Computed properties of KHf2N3 (P-3m1)

KHf2N3 was derived from NaHf2N3 (P-3m1; itself a constructed crystal) by replacing Na by K.

We optimised the atoms and lattice with plane-wave r2SCAN in VASP, keeping the symmetry. We then ran G0W0@PBE (VASP) on the result.

Computing times, on virtual CPUs of a shared Intel Xeon server
Method | k-points | One run
r2SCAN (VASP) | 10×10×3 | not given
rSCAN (GPAW) | 10×10×3 | 4 min on 2 CPUs
TASK (VASP) | 10×10×3 | not given
HSE06 (VASP) | 6×6×2 | not given
DSH (VASP) | 6×6×2 | not given
G0W0@PBE (VASP) | 6×6×2 | not given
evGW0@PBEsol (VASP) | 4×4×2 | not given
One run is the wall time to compute the 6-atom cell from scratch, at fixed geometry with those k-points, plus any analysis of its bands, orbitals and charges, which differs between methods. One run of DSH (VASP) leaves out the run for its permittivity.

The G0W0@PBE gap is rough, as its basis and k-mesh aren't fully converged. A mobility here is the drift mobility that phonons alone allow, with no impurities, defects or alloy disorder; a Hall mobility can be 0.6 to 2 times that. It is from the Boltzmann equation at the r2SCAN geometry, with bands fitted to a separate HSE06 run and spin–orbit coupling added. The phonons and couplings are PBEsol's, as the program for them takes no meta-GGA. The phonons are adjusted to match the speeds of sound and zone-centre vibrations of r2SCAN (VASP), and PBEsol's permittivity is lowered by a rule tuned to measured ones. In tests with r2SCAN the mobility was 0.7 to 1.2 times the highest measured one for the purest crystals (Si, Ge, GaAs and InP). Across 33 crystals this ratio was typically 1.3, as it was with PBEsol, and between 0.8 and 5 in four cases out of five. A change of under about 10% can be numerical. For holes, two kinds of valley lie so close in energy that HSE06's usual error could change the mobility greatly.

Method | Band gap (eV) | Formation energy (eV/atom) | Volume per atom (Å³) | Electron mobility at 300 K (mean over directions), in cm²/(V s)
r2SCAN | 2.18 | −1.700 | 13.78 | 85.2
G0W0@PBE | 2.58 | n/a | n/a | n/a

In r2SCAN the gap is indirect; the valence edge is mainly N p; the conduction edge is mainly Hf d and N p. The self-consistent evGW0@PBEsol in the program VASP gives a band gap of 2.73 eV.

At 0 K, r2SCAN finds no imaginary vibration at the zone centre.

The crystal is trigonal (P-3m1). Its primitive cell in JSON:
{"lattice_angstrom": [[3.2497, 0.0, 0.0], [-1.6249, 2.8143, 0.0], [0.0, 0.0, 9.0396]], "species": ["N", "N", "N", "K", "Hf", "Hf"], "fractional": [[0.0, 0.0, 0.5], [0.3333, 0.6667, 0.7626], [0.6667, 0.3333, 0.2374], [0.0, 0.0, 0.0], [0.3333, 0.6667, 0.3435], [0.6667, 0.3333, 0.6565]]}